Relaxed point defects in Ir2Si3S3 (R-3)

Each is one defect in a periodic cell, named by the atoms that it adds and removes. Nearby atoms may have rearranged, and its site needn't be the most stable one. Unless it was free, the lattice is the bulk crystal's, which may come from another functional.

One interstitial Si atom (Ir16S24Si25, charge -4), loosely relaxed in r2SCAN+rVV10:
65
Lattice="-5.7385 -9.9394 0 -11.4771 0 0 0 -6.6263 -9.4907" pbc="T T T"
S -13.501 -12.932 -9.469
S -10.213 -11.62 -9.454
S -7.021 -11.54 -9.485
S -3.708 -10.244 -9.477
S -6.498 -8.037 -9.489
S -12.261 -9.363 -8.464
S -7.791 -14.465 -8.416
S -8.624 -5.896 -8.417
Ir -11.466 -13.296 -8.253
Ir -5.672 -13.238 -8.237
Ir -8.634 -8.333 -8.246
Ir -2.908 -8.224 -8.248
Si -8.53 -10.635 -8.055
Si -4.966 -7.201 -8.063
Si -3.719 -11.981 -8.036
Si -10.714 -8.437 -7.252
Si -16.056 -14.959 -7.2
Si -1.98 -6.418 -7.195
Si -9.495 -13.458 -7.002
Si -6.897 -4.953 -7
Si -12.148 -11.922 -6.511
Si -6.513 -12.688 -6.152
Si -2.933 -9.272 -6.182
Si -7.746 -7.905 -6.159
Ir -11.48 -6.626 -5.981
Ir -14.38 -11.56 -5.901
Ir -8.549 -11.629 -5.942
Ir -5.806 -6.676 -5.945
S -10.699 -10.355 -5.828
S -3.639 -5.42 -5.801
S -8.648 -4.104 -5.804
S -5.006 -11.84 -4.723
S -7.773 -9.63 -4.723
S -4.445 -8.338 -4.734
S -12.786 -8.208 -4.724
S -9.46 -6.973 -4.718
S -12.187 -4.696 -4.715
Si -5.785 -3.229 -4.565
S -8.527 -12.448 -3.638
S -13.663 -11.087 -3.606
S -6.525 -6.264 -3.642
Ir -5.751 -9.92 -3.463
Ir -11.457 -9.846 -3.532
Ir -8.689 -4.986 -3.53
Ir -2.815 -5.02 -3.547
Si -9.493 -8.709 -3.252
Si -14.287 -7.298 -3.26
Si -10.663 -3.861 -3.248
Si -10.565 -11.879 -2.88
Si -5.023 -4.76 -2.92
Si -7.38 -3.177 -2.876
Si -15.296 -10.139 -2.185
Si -6.521 -8.13 -2.196
Si -1.164 -1.558 -2.202
Si -12.267 -9.392 -1.426
Si -8.707 -5.904 -1.408
Si -13.48 -4.565 -1.421
Ir -14.307 -8.323 -1.171
Ir -8.583 -8.209 -1.173
Ir -11.554 -3.306 -1.19
Ir -5.735 -3.317 -1.211
S -4.979 -7.217 -0.955
S -2.722 -0.675 -0.961
S -9.554 -1.969 -0.939
S -10.72 -8.572 -0.019

One interstitial Si atom (Ir16S24Si25, charge +3, atomic moments summing to 0.7 μB), loosely relaxed in r2SCAN+rVV10:
65
Lattice="-5.7385 -9.9394 0 -11.4771 0 0 0 -6.6263 -9.4907" pbc="T T T"
S -14.323 -15.853 -8.513
S -7.875 -14.504 -8.482
S -12.29 -9.471 -8.467
Ir -11.499 -13.253 -8.289
Ir -5.66 -13.252 -8.322
Ir -8.643 -8.332 -8.35
Ir -2.947 -8.277 -8.324
Si -3.68 -12.009 -8.118
Si -8.592 -10.625 -8.148
Si -4.996 -7.202 -8.108
Si -10.671 -8.452 -7.292
Si -15.853 -14.963 -7.249
Si -2.113 -6.509 -7.214
Si -12.315 -11.442 -7.067
Si -6.862 -4.939 -7.056
Si -9.573 -13.406 -7.036
Si -6.457 -12.119 -6.394
Si -0.912 -4.495 -6.423
Si -2.994 -9.273 -6.22
Si -7.738 -7.904 -6.242
Ir -14.347 -11.561 -5.991
Ir -8.612 -11.557 -6.014
Ir -5.806 -6.667 -5.99
Ir -11.475 -6.608 -6.002
S -14.3 -13.998 -5.829
S -10.732 -10.397 -5.838
S -3.694 -5.392 -5.809
S -5.006 -11.829 -4.809
S -7.803 -9.611 -4.768
S -12.785 -8.277 -4.801
S -4.479 -8.346 -4.79
S -9.44 -6.956 -4.801
S -12.174 -5.086 -4.268
S -8.639 -12.526 -3.74
S -13.556 -11.176 -3.743
S -6.542 -6.189 -3.726
Ir -11.446 -9.938 -3.577
Ir -8.64 -4.927 -3.577
Ir -5.763 -9.942 -3.533
Ir -2.94 -5.046 -3.539
Si -9.516 -8.699 -3.358
Si -14.323 -7.357 -3.352
Si -10.651 -3.886 -3.251
Si -10.337 -11.656 -2.51
Si -4.981 -5.114 -2.511
Si -7.723 -3.113 -2.502
Si -15.261 -10.149 -2.321
Si -6.591 -8.143 -2.308
Si -1.192 -1.615 -2.314
Si -12.285 -9.393 -1.48
Si -8.726 -5.946 -1.484
Si -2.048 -4.541 -1.431
Ir -8.634 -8.247 -1.255
Ir -5.768 -3.324 -1.266
Ir -14.334 -8.34 -1.25
Ir -11.563 -3.307 -1.216
S -8.63 -10.692 -1.099
S -4.973 -7.12 -1.073
S -9.434 -2.092 -1.094
S -13.524 -6.329 -0.055
S -10.226 -5.017 -0.051
S -7.051 -4.943 -0.055
S -10.757 -8.552 -0.046
S -3.746 -3.626 -0.018
S -6.518 -1.407 -0.04

One interstitial Si atom (Ir16S24Si25, charge -1, atomic moments summing to 0.6 μB), loosely relaxed in r2SCAN+rVV10:
65
Lattice="-5.7385 -9.9394 0 -11.4771 0 0 0 -6.6263 -9.4907" pbc="T T T"
S -14.376 -15.787 -8.468
S -7.823 -14.49 -8.466
S -12.238 -9.486 -8.466
Ir -11.479 -13.266 -8.278
Ir -5.724 -13.267 -8.269
Ir -8.658 -8.272 -8.286
Ir -2.872 -8.252 -8.291
Si -4.988 -7.322 -8.013
Si -4.065 -11.68 -7.865
Si -8.064 -10.472 -7.858
Si -5.699 -9.952 -7.886
Si -16.051 -14.935 -7.222
Si -10.66 -8.459 -7.222
Si -1.987 -6.426 -7.219
Si -12.639 -14.856 -7.052
Si -9.506 -13.42 -7.065
Si -12.311 -11.466 -7.067
Si -6.555 -12.756 -6.15
Si -2.905 -9.24 -6.168
Si -7.776 -7.829 -6.173
Ir -11.476 -6.632 -6.003
Ir -5.815 -6.632 -5.951
Ir -8.562 -11.65 -5.919
Ir -14.305 -11.53 -5.914
S -14.324 -13.972 -5.824
S -10.694 -10.433 -5.833
S -3.689 -5.396 -5.832
S -4.994 -11.868 -4.752
S -7.783 -9.613 -4.758
S -4.453 -8.336 -4.773
S -12.738 -8.244 -4.749
S -9.456 -6.914 -4.736
S -12.239 -4.738 -4.737
S -13.513 -11.198 -3.678
S -6.509 -6.136 -3.682
S -2.927 -2.595 -3.682
Ir -11.407 -9.937 -3.555
Ir -2.9 -5.04 -3.574
Ir -8.64 -4.92 -3.561
Ir -5.747 -9.94 -3.517
Si -9.479 -8.686 -3.331
Si -14.269 -7.338 -3.349
Si -10.688 -3.871 -3.335
Si -10.311 -11.626 -2.431
Si -4.898 -5.151 -2.426
Si -7.734 -3.13 -2.419
Si -15.248 -10.157 -2.285
Si -6.558 -8.123 -2.284
Si -1.163 -1.619 -2.292
Si -12.242 -9.324 -1.483
Si -8.821 -5.953 -1.487
Si -13.398 -4.672 -1.501
Ir -14.311 -8.331 -1.259
Ir -11.535 -3.333 -1.257
Ir -8.602 -8.241 -1.233
Ir -5.73 -3.322 -1.161
S -2.847 -0.743 -1.054
S -4.959 -7.1 -1.039
S -9.42 -2.101 -1.036
S -13.42 -6.37 -0.156
S -10.273 -5.079 -0.134
S -3.585 -3.671 -0.066
S -6.517 -1.322 -0.05
S -10.723 -8.541 -0.045
S -7.11 -4.982 -0.049

One interstitial Si atom (Ir16S24Si25, charge -3, atomic moments summing to 0.5 μB), loosely relaxed in r2SCAN+rVV10:
65
Lattice="-5.7385 -9.9394 0 -11.4771 0 0 0 -6.6263 -9.4907" pbc="T T T"
S -14.368 -15.798 -8.482
S -7.825 -14.492 -8.483
S -12.228 -9.477 -8.481
Ir -11.479 -13.253 -8.299
Ir -5.726 -13.276 -8.29
Ir -8.633 -8.279 -8.294
Ir -2.85 -8.261 -8.289
Si -4.174 -11.6 -7.831
Si -7.968 -10.465 -7.839
Si -5.076 -7.743 -7.837
Si -5.741 -9.933 -7.309
Si -16.044 -14.93 -7.24
Si -10.644 -8.458 -7.24
Si -1.999 -6.428 -7.237
Si -12.61 -14.873 -7.087
Si -9.51 -13.428 -7.091
Si -12.318 -11.462 -7.09
Si -6.55 -12.727 -6.178
Si -2.918 -9.244 -6.176
Si -7.751 -7.85 -6.177
Ir -11.474 -6.627 -6.024
S -14.315 -13.977 -5.851
Ir -8.583 -11.671 -5.931
Ir -14.297 -11.534 -5.926
S -10.695 -10.429 -5.854
Ir -5.821 -6.616 -5.929
S -3.692 -5.403 -5.852
S -12.735 -8.23 -4.755
S -4.994 -11.882 -4.745
S -7.794 -9.616 -4.75
S -4.431 -8.323 -4.742
S -9.462 -6.917 -4.746
S -12.234 -4.74 -4.745
S -13.518 -11.183 -3.694
S -6.513 -6.128 -3.684
S -2.921 -2.589 -3.69
Ir -11.406 -9.925 -3.573
Ir -2.894 -5.036 -3.58
Ir -8.649 -4.918 -3.575
Ir -5.743 -9.942 -3.512
Si -9.481 -8.674 -3.338
Si -14.254 -7.331 -3.343
Si -10.698 -3.875 -3.342
Si -10.319 -11.62 -2.463
Si -4.903 -5.133 -2.463
Si -7.724 -3.124 -2.467
Si -15.24 -10.157 -2.285
Si -6.546 -8.118 -2.285
Si -1.178 -1.611 -2.284
Si -12.213 -9.314 -1.473
Si -8.778 -5.916 -1.47
Si -13.437 -4.651 -1.478
Ir -14.302 -8.335 -1.264
Ir -8.589 -8.214 -1.256
Ir -11.548 -3.332 -1.263
Ir -5.737 -3.313 -1.284
S -4.948 -7.095 -1.05
S -9.415 -2.103 -1.044
S -2.861 -0.732 -1.048
S -10.727 -8.453 -0.156
S -13.426 -6.366 -0.168
S -10.267 -5.058 -0.145
S -7.08 -4.961 -0.071
S -3.648 -3.661 -0.06
S -6.487 -1.33 -0.065

One interstitial Si atom (Ir16S24Si25, charge -5, atomic moments summing to 0.6 μB), loosely relaxed in r2SCAN+rVV10:
65
Lattice="-5.7385 -9.9394 0 -11.4771 0 0 0 -6.6263 -9.4907" pbc="T T T"
S -10.705 -15.177 -9.482
S -13.516 -12.929 -9.482
S -7.022 -11.541 -9.489
S -3.706 -10.234 -9.487
S -6.484 -8.029 -9.489
S -10.21 -11.653 -9.433
S -7.702 -14.534 -8.475
S -12.25 -9.364 -8.47
S -8.632 -5.903 -8.424
Ir -5.663 -13.241 -8.257
Ir -8.626 -8.346 -8.254
Ir -2.899 -8.223 -8.261
Ir -11.509 -13.287 -8.228
Si -4.948 -7.185 -8.067
Si -3.742 -11.96 -8.044
Si -8.534 -10.662 -8.038
Si -10.698 -8.435 -7.251
Si -1.943 -6.393 -7.255
Si -16.057 -14.954 -7.203
Si -6.922 -4.968 -7.012
Si -9.898 -13.398 -6.542
Si -12.216 -11.833 -6.536
Si -6.553 -12.7 -6.182
Si -2.948 -9.253 -6.193
Si -7.747 -7.908 -6.159
Ir -5.805 -6.681 -5.95
Ir -11.472 -6.628 -5.993
Ir -8.551 -11.6 -5.916
Ir -14.413 -11.529 -5.916
S -10.712 -10.309 -5.827
S -3.602 -5.476 -5.821
S -8.658 -4.105 -5.808
S -5.031 -11.865 -4.723
S -7.761 -9.613 -4.711
S -4.446 -8.341 -4.732
S -12.787 -8.203 -4.735
S -9.458 -6.981 -4.726
S -12.19 -4.703 -4.728
Si -11.403 -13.159 -4.643
S -6.522 -6.259 -3.655
S -8.496 -12.446 -3.616
S -13.65 -11.083 -3.623
Ir -5.734 -9.929 -3.459
Ir -11.453 -9.839 -3.53
Ir -8.679 -4.984 -3.534
Ir -2.806 -5.036 -3.537
Si -9.489 -8.697 -3.256
Si -14.282 -7.307 -3.264
Si -10.668 -3.867 -3.261
Si -10.54 -11.875 -2.885
Si -5.011 -4.772 -2.907
Si -7.348 -3.194 -2.914
Si -15.272 -10.162 -2.193
Si -6.515 -8.131 -2.213
Si -1.148 -1.567 -2.193
Si -12.247 -9.387 -1.413
Si -8.699 -5.912 -1.403
Si -13.475 -4.57 -1.421
Ir -14.302 -8.335 -1.176
Ir -8.569 -8.215 -1.19
Ir -11.541 -3.322 -1.187
Ir -5.734 -3.31 -1.226
S -4.965 -7.201 -0.981
S -9.515 -2.011 -0.956
S -2.727 -0.683 -0.977

One interstitial S atom (Ir16S25Si24, charge +2), relaxed in r2SCAN+rVV10:
65
Lattice="-5.7385 -9.9394 0 -11.4771 0 0 0 -6.6263 -9.4907" pbc="T T T"
S -10.716 -15.165 -9.483
S -3.737 -10.275 -9.474
S -6.507 -8.004 -9.479
S -6.695 -15.528 -9.063
S -8.214 -13.668 -8.48
S -14.387 -15.82 -8.435
S -12.26 -9.476 -8.428
Ir -5.791 -13.353 -8.329
Ir -8.634 -8.328 -8.276
Ir -2.937 -8.295 -8.275
Ir -11.525 -13.24 -8.229
Si -3.774 -12.023 -8.053
Si -8.531 -10.618 -8.045
Si -4.964 -7.204 -8.045
Si -10.65 -8.459 -7.178
Si -1.864 -6.574 -7.241
Si -10.267 -5.025 -7.125
Si -12.338 -11.414 -7.025
Si -6.926 -4.948 -7.032
Si -9.704 -13.422 -6.828
Si -2.995 -9.262 -6.171
Si -7.738 -7.881 -6.173
Si -6.567 -12.749 -6.135
Ir -5.801 -6.636 -5.952
Ir -14.371 -11.554 -5.946
Ir -8.595 -11.627 -5.924
Ir -11.457 -6.651 -5.924
S -10.718 -10.409 -5.786
S -3.677 -5.404 -5.798
S -8.594 -4.047 -5.777
S -5.01 -11.861 -4.758
S -7.785 -9.629 -4.74
S -4.462 -8.32 -4.747
S -12.77 -8.246 -4.728
S -9.424 -6.935 -4.677
S -12.231 -4.724 -4.712
S -8.634 -12.506 -3.691
S -13.552 -11.143 -3.706
S -6.516 -6.127 -3.697
Ir -2.884 -5.012 -3.554
Ir -11.425 -9.912 -3.53
Ir -5.752 -9.931 -3.519
Ir -8.646 -4.92 -3.521
Si -9.476 -8.699 -3.276
Si -14.256 -7.312 -3.313
Si -10.695 -3.866 -3.292
Si -10.333 -11.63 -2.493
Si -4.913 -5.068 -2.493
Si -7.736 -3.08 -2.461
Si -15.254 -10.123 -2.28
Si -6.514 -8.075 -2.345
Si -1.161 -1.613 -2.288
Si -12.271 -9.374 -1.433
Si -8.694 -5.889 -1.413
Si -13.481 -4.566 -1.439
Ir -5.744 -3.286 -1.251
Ir -14.317 -8.307 -1.206
Ir -11.548 -3.321 -1.2
Ir -8.51 -8.256 -1.083
S -4.919 -7.031 -1.108
S -2.896 -0.777 -1.072
S -9.429 -2.069 -1.043
S -13.54 -6.321 0
S -10.226 -4.993 -0.016
S -6.969 -4.841 -0.032

One interstitial S atom (Ir16S25Si24, charge +4), loosely relaxed in r2SCAN+rVV10:
65
Lattice="-5.7385 -9.9394 0 -11.4771 0 0 0 -6.6263 -9.4907" pbc="T T T"
S -3.741 -10.115 -9.416
S -7.731 -14.423 -8.575
S -12.227 -9.495 -8.458
S -14.366 -15.802 -8.448
Ir -11.479 -13.235 -8.269
Ir -5.681 -13.184 -8.311
Ir -8.622 -8.319 -8.309
Ir -2.838 -8.13 -8.314
S -1.106 -6.435 -8.188
Si -3.748 -11.936 -8.062
Si -8.51 -10.617 -8.087
Si -4.999 -7.08 -8.123
Si -15.931 -14.796 -7.212
Si -10.597 -8.538 -7.205
Si -12.646 -14.85 -7.06
Si -9.541 -13.378 -7.036
Si -12.305 -11.448 -7.032
Si -2.396 -6.848 -6.388
Si -6.526 -12.64 -6.205
Si -3.042 -9.298 -6.18
Si -7.731 -7.885 -6.222
Ir -11.485 -6.574 -6.111
Ir -8.583 -11.614 -5.975
Ir -14.342 -11.538 -5.964
Ir -5.817 -6.616 -5.972
S -14.303 -13.945 -5.794
S -10.713 -10.402 -5.802
S -3.786 -5.328 -5.697
S -4.997 -11.828 -4.768
S -7.789 -9.6 -4.776
S -4.491 -8.309 -4.774
S -12.806 -8.198 -4.766
S -9.509 -6.871 -4.786
S -0.768 -4.658 -4.78
S -8.633 -12.476 -3.704
S -13.55 -11.141 -3.703
S -6.532 -6.125 -3.711
Ir -11.43 -9.914 -3.557
Ir -8.651 -4.896 -3.564
Ir -5.754 -9.913 -3.528
Ir -2.906 -4.974 -3.526
Si -9.502 -8.654 -3.349
Si -10.687 -3.833 -3.333
Si -14.297 -7.262 -3.245
Si -10.337 -11.625 -2.49
Si -7.723 -3.088 -2.471
Si -4.939 -5.095 -2.443
Si -6.89 -11.534 -2.31
Si -15.257 -10.115 -2.288
Si -6.558 -8.092 -2.315
Si -12.282 -9.361 -1.452
Si -8.708 -5.889 -1.468
Si -13.43 -4.55 -1.452
Ir -14.324 -8.297 -1.206
Ir -8.586 -8.2 -1.224
Ir -11.53 -3.298 -1.227
Ir -5.74 -3.266 -1.232
S -8.624 -10.65 -1.115
S -4.969 -7.067 -1.072
S -9.414 -2.066 -1.066
S -10.728 -8.502 -0.045
S -13.528 -6.273 -0.014
S -10.198 -4.989 -0.034
S -7.014 -4.89 -0.024
S -6.507 -1.361 -0.01

One interstitial S atom (Ir16S25Si24, charge -2), loosely relaxed in r2SCAN+rVV10:
65
Lattice="-5.7385 -9.9394 0 -11.4771 0 0 0 -6.6263 -9.4907" pbc="T T T"
S -10.747 -15.135 -9.486
S -13.514 -12.93 -9.489
S -7.019 -11.506 -9.489
S -3.723 -10.254 -9.471
S -6.475 -7.994 -9.468
S -5.806 -16.387 -9.362
S -14.308 -15.797 -8.433
S -7.893 -14.389 -8.391
S -12.245 -9.503 -8.427
Ir -5.711 -13.166 -8.301
Ir -8.605 -8.336 -8.272
Ir -2.918 -8.267 -8.311
Ir -11.49 -13.218 -8.232
Si -3.752 -11.999 -8.024
Si -8.517 -10.628 -8.048
Si -4.924 -7.156 -8.021
Si -16.276 -15.175 -7.611
Si -1.63 -6.486 -7.628
Si -10.631 -8.468 -7.189
Si -12.65 -14.794 -6.961
Si -12.301 -11.413 -7.017
Si -9.554 -13.443 -6.945
Si -6.526 -12.692 -6.184
Si -2.972 -9.19 -6.169
Si -7.72 -7.856 -6.163
Ir -11.455 -6.638 -6.004
Ir -5.807 -6.596 -5.957
Ir -8.567 -11.612 -5.942
Ir -14.324 -11.496 -5.942
S -14.249 -13.922 -5.75
S -10.698 -10.399 -5.778
S -3.767 -5.303 -5.731
S -4.988 -11.841 -4.773
S -12.231 -4.706 -4.775
S -7.754 -9.598 -4.722
S -4.477 -8.288 -4.714
S -12.771 -8.194 -4.739
S -9.433 -6.897 -4.728
S -8.63 -12.492 -3.696
S -13.53 -11.132 -3.693
S -6.514 -6.024 -3.736
Ir -5.728 -9.956 -3.47
Ir -11.409 -9.888 -3.527
Ir -2.894 -4.99 -3.528
Ir -8.642 -4.881 -3.522
Si -9.453 -8.642 -3.296
Si -14.277 -7.288 -3.315
Si -10.7 -3.867 -3.333
Si -10.324 -11.615 -2.473
Si -4.971 -5.078 -2.536
Si -7.722 -3.08 -2.454
Si -15.209 -10.136 -2.279
Si -1.172 -1.645 -2.29
Si -6.424 -8.537 -1.77
Si -8.671 -5.937 -1.46
Si -12.257 -9.364 -1.425
Si -13.48 -4.573 -1.436
Ir -14.29 -8.303 -1.215
Ir -8.64 -8.224 -1.157
Ir -11.54 -3.34 -1.212
Ir -5.741 -3.283 -1.249
S -4.949 -7.016 -1.08
S -2.901 -0.766 -1.071
S -9.396 -2.084 -1.045
S -10.176 -5.008 -0.004

One interstitial S atom (Ir16S25Si24, charge -4), loosely relaxed in r2SCAN+rVV10:
65
Lattice="-5.7385 -9.9394 0 -11.4771 0 0 0 -6.6263 -9.4907" pbc="T T T"
S -14.364 -15.799 -8.481
S -7.835 -14.487 -8.483
S -12.234 -9.472 -8.475
Ir -5.71 -13.251 -8.28
Ir -11.485 -13.246 -8.285
Ir -8.607 -8.291 -8.303
Ir -2.874 -8.29 -8.271
Si -7.961 -10.473 -7.88
Si -4.211 -11.572 -7.838
Si -5.088 -7.761 -7.838
Si -16.035 -14.918 -7.238
S -5.735 -9.915 -7.228
Si -10.632 -8.461 -7.243
Si -2.001 -6.431 -7.247
Si -12.61 -14.883 -7.084
Si -9.498 -13.43 -7.088
Si -12.338 -11.462 -7.08
Si -6.535 -12.758 -6.167
Si -7.75 -7.857 -6.174
Si -2.938 -9.233 -6.149
Ir -11.465 -6.634 -6.042
S -14.323 -13.982 -5.855
Ir -8.542 -11.65 -5.948
Ir -14.342 -11.517 -5.925
S -10.691 -10.43 -5.858
Ir -5.832 -6.642 -5.94
S -3.675 -5.415 -5.853
S -12.745 -8.238 -4.767
S -9.458 -6.927 -4.756
S -12.234 -4.744 -4.753
S -4.997 -11.883 -4.73
S -7.797 -9.623 -4.734
S -4.415 -8.319 -4.677
S -8.645 -12.521 -3.707
S -13.527 -11.174 -3.698
S -6.516 -6.131 -3.695
Ir -11.406 -9.921 -3.577
Ir -2.887 -5.05 -3.577
Ir -8.656 -4.919 -3.58
Ir -5.747 -9.942 -3.481
Si -9.467 -8.692 -3.338
Si -14.26 -7.35 -3.347
Si -10.694 -3.865 -3.343
Si -10.302 -11.617 -2.492
Si -4.907 -5.132 -2.487
Si -7.746 -3.128 -2.468
Si -15.222 -10.152 -2.3
Si -6.547 -8.104 -2.278
Si -1.197 -1.613 -2.281
Si -12.212 -9.322 -1.467
Si -8.757 -5.888 -1.457
Si -13.441 -4.654 -1.475
Ir -14.297 -8.339 -1.254
Ir -8.592 -8.195 -1.256
Ir -11.554 -3.332 -1.256
Ir -5.733 -3.303 -1.319
S -8.62 -10.671 -1.062
S -9.411 -2.113 -1.069
S -4.943 -7.091 -1.048
S -10.728 -8.464 -0.137
S -13.435 -6.358 -0.144
S -10.232 -5.029 -0.104
S -7.067 -4.956 -0.147
S -3.663 -3.637 -0.077
S -6.498 -1.359 -0.081

One interstitial S atom (Ir16S25Si24, charge +3, atomic moments summing to 0.7 μB), loosely relaxed in r2SCAN+rVV10:
65
Lattice="-5.7385 -9.9394 0 -11.4771 0 0 0 -6.6263 -9.4907" pbc="T T T"
S -3.732 -10.123 -9.417
S -7.74 -14.417 -8.556
S -14.373 -15.802 -8.458
S -12.23 -9.495 -8.46
Ir -11.489 -13.225 -8.291
Ir -5.678 -13.19 -8.309
Ir -8.624 -8.319 -8.313
Ir -2.854 -8.157 -8.316
Si -3.746 -11.938 -8.057
Si -8.509 -10.614 -8.091
Si -4.998 -7.098 -8.12
S -1.164 -6.456 -8.119
Si -15.952 -14.821 -7.206
Si -10.602 -8.534 -7.203
Si -12.656 -14.847 -7.075
Si -9.563 -13.348 -7.037
Si -12.307 -11.445 -7.04
Si -2.503 -6.815 -6.321
Si -6.522 -12.64 -6.206
Si -2.988 -9.275 -6.164
Si -7.727 -7.886 -6.226
Ir -11.483 -6.6 -6.086
Ir -8.574 -11.597 -5.981
Ir -14.333 -11.533 -5.96
Ir -5.821 -6.608 -5.982
S -14.312 -13.952 -5.802
S -10.705 -10.409 -5.804
S -3.869 -5.206 -5.705
S -4.991 -11.823 -4.772
S -7.783 -9.598 -4.772
S -4.466 -8.299 -4.77
S -9.504 -6.879 -4.791
S -0.77 -4.664 -4.78
S -12.735 -8.248 -4.727
S -8.623 -12.477 -3.707
S -13.537 -11.151 -3.703
S -6.531 -6.126 -3.712
Ir -11.422 -9.915 -3.558
Ir -8.65 -4.898 -3.565
Ir -5.747 -9.908 -3.526
Ir -2.902 -4.976 -3.538
Si -9.501 -8.655 -3.344
Si -14.274 -7.282 -3.289
Si -10.689 -3.833 -3.339
Si -10.328 -11.63 -2.49
Si -4.932 -5.098 -2.45
Si -7.713 -3.096 -2.473
Si -6.889 -11.533 -2.312
Si -15.247 -10.115 -2.298
Si -6.556 -8.091 -2.315
Si -12.277 -9.353 -1.463
Si -8.704 -5.891 -1.468
Si -13.429 -4.555 -1.464
Ir -14.323 -8.298 -1.218
Ir -8.584 -8.198 -1.224
Ir -11.527 -3.299 -1.231
Ir -5.732 -3.276 -1.231
S -8.606 -10.65 -1.115
S -4.965 -7.068 -1.077
S -9.412 -2.066 -1.073
S -10.725 -8.505 -0.047
S -13.536 -6.276 -0.029
S -10.194 -4.987 -0.036
S -7.017 -4.895 -0.021
S -6.506 -1.364 -0.017

One interstitial S atom (Ir16S25Si24, charge -3, atomic moments summing to 0.6 μB), loosely relaxed in r2SCAN+rVV10:
65
Lattice="-5.7385 -9.9394 0 -11.4771 0 0 0 -6.6263 -9.4907" pbc="T T T"
S -14.371 -15.801 -8.483
S -7.826 -14.494 -8.485
S -12.232 -9.47 -8.48
Ir -11.482 -13.25 -8.288
Ir -5.723 -13.247 -8.284
Ir -8.606 -8.29 -8.297
Ir -2.874 -8.286 -8.28
Si -7.969 -10.472 -7.87
Si -4.198 -11.577 -7.842
Si -5.086 -7.767 -7.844
Si -16.04 -14.918 -7.237
S -5.741 -9.93 -7.24
Si -10.636 -8.459 -7.241
Si -2.003 -6.433 -7.241
Si -12.611 -14.885 -7.088
Si -9.501 -13.428 -7.089
Si -12.331 -11.459 -7.086
Si -6.544 -12.752 -6.163
Si -2.915 -9.233 -6.154
Si -7.763 -7.846 -6.166
Ir -11.47 -6.629 -6.035
S -14.32 -13.981 -5.853
Ir -8.552 -11.652 -5.941
Ir -14.335 -11.519 -5.929
S -10.694 -10.425 -5.856
Ir -5.824 -6.648 -5.94
S -3.682 -5.41 -5.853
S -12.741 -8.234 -4.764
S -9.46 -6.921 -4.755
S -12.233 -4.738 -4.754
S -4.992 -11.882 -4.734
S -7.795 -9.622 -4.738
S -4.424 -8.321 -4.706
S -13.521 -11.175 -3.704
S -6.515 -6.128 -3.699
S -2.914 -2.586 -3.704
Ir -11.405 -9.919 -3.572
Ir -2.887 -5.044 -3.578
Ir -8.654 -4.917 -3.575
Ir -5.744 -9.942 -3.495
Si -9.47 -8.685 -3.339
Si -14.262 -7.34 -3.345
Si -10.693 -3.866 -3.343
Si -10.312 -11.621 -2.486
Si -4.906 -5.131 -2.485
Si -7.731 -3.123 -2.477
Si -15.229 -10.156 -2.294
Si -6.545 -8.111 -2.283
Si -1.186 -1.614 -2.284
Si -12.213 -9.314 -1.467
Si -8.768 -5.904 -1.461
Si -13.434 -4.656 -1.475
Ir -14.301 -8.338 -1.258
Ir -8.587 -8.206 -1.254
Ir -11.549 -3.332 -1.257
Ir -5.734 -3.31 -1.304
S -8.611 -10.674 -1.06
S -4.945 -7.089 -1.053
S -9.409 -2.11 -1.06
S -10.725 -8.466 -0.136
S -13.442 -6.358 -0.141
S -10.238 -5.035 -0.108
S -7.06 -4.957 -0.111
S -3.662 -3.636 -0.073
S -6.499 -1.357 -0.076

Ir in place of one Si atom (Ir17S24Si23, charge +1), loosely relaxed in r2SCAN+rVV10:
64
Lattice="-5.7385 -9.9394 0 -11.4771 0 0 0 -6.6263 -9.4907" pbc="T T T"
S -3.777 -10.242 -9.396
S -14.358 -15.807 -8.462
S -7.816 -14.487 -8.449
S -12.245 -9.462 -8.421
Ir -5.693 -13.253 -8.278
Ir -11.475 -13.235 -8.257
Ir -8.619 -8.343 -8.292
Ir -2.901 -8.238 -8.283
Si -8.522 -10.645 -8.065
Si -4.951 -7.166 -8.076
Si -3.769 -12.038 -8.002
Si -16.049 -14.959 -7.22
Si -10.641 -8.447 -7.203
Si -1.964 -6.424 -7.213
Si -9.495 -13.447 -7.035
Si -12.295 -11.441 -7.019
Si -6.893 -4.917 -7.043
Si -6.53 -12.708 -6.18
Si -2.944 -9.249 -6.18
Si -7.728 -7.879 -6.192
Ir -8.57 -11.643 -5.956
Ir -11.462 -6.633 -5.99
Ir -5.792 -6.631 -5.972
Ir -14.326 -11.549 -5.938
S -10.691 -10.415 -5.8
S -3.663 -5.421 -5.797
S -8.584 -4.06 -5.807
S -4.984 -11.854 -4.763
S -7.767 -9.63 -4.766
S -12.75 -8.252 -4.757
S -4.462 -8.333 -4.774
S -12.209 -4.71 -4.758
S -9.434 -6.934 -4.743
S -13.527 -11.17 -3.696
S -6.527 -6.163 -3.713
S -2.86 -2.571 -3.657
Ir -2.904 -5.076 -3.603
Ir -11.41 -9.929 -3.54
Ir -5.736 -9.93 -3.517
Ir -8.635 -4.932 -3.549
Si -14.278 -7.364 -3.362
Si -10.67 -3.853 -3.352
Si -9.474 -8.684 -3.32
Si -10.306 -11.628 -2.454
Si -4.943 -5.163 -2.476
Si -7.703 -3.126 -2.478
Si -6.88 -11.524 -2.281
Si -15.226 -10.14 -2.304
Si -6.569 -8.131 -2.293
Si -12.266 -9.369 -1.451
Si -8.694 -5.932 -1.445
Ir -2.171 -4.429 -1.306
Ir -14.321 -8.321 -1.238
Ir -8.595 -8.231 -1.214
Ir -11.456 -3.28 -1.227
Ir -5.724 -3.325 -1.243
S -4.975 -7.107 -1.066
S -9.411 -2.092 -1.063
S -2.841 -0.736 -1.048
S -10.73 -8.527 -0.026
S -13.565 -6.259 -0.026
S -10.176 -5.004 -0.012
S -7.021 -4.935 -0.001
S -6.495 -1.392 -0.008
